Relaxed crystal structures

Ca2VO4 (I4/mmm), relaxed in r2SCAN+U:
{"group": "I4/mmm", "cell": {"a": 3.822, "c": 11.561}, "sites": [["Ca", "4e", 0, 0, 0.3593], ["V", "2a", 0, 0, 0], ["O", "4c", 0, 0.5, 0], ["O", "4e", 0, 0, 0.1636]]}

Ca2VO4 (P-1), relaxed in r2SCAN+U:
{"group": "P-1", "cell": {"a": 5.301, "b": 5.389, "c": 6.428, "alpha": 89.73, "beta": 66.23, "gamma": 89.42}, "sites": [["Ca", "2i", 0.1554, 0.5139, 0.7086], ["Ca", "2i", 0.344, 0.0128, 0.292], ["V", "1a", 0, 0, 0], ["V", "1e", 0.5, 0.5, 0], ["O", "2i", 0.1594, 0.9504, 0.6687], ["O", "2i", 0.2078, 0.7304, 0.0285], ["O", "2i", 0.2885, 0.228, 0.9706], ["O", "2i", 0.3468, 0.4569, 0.3214]]}
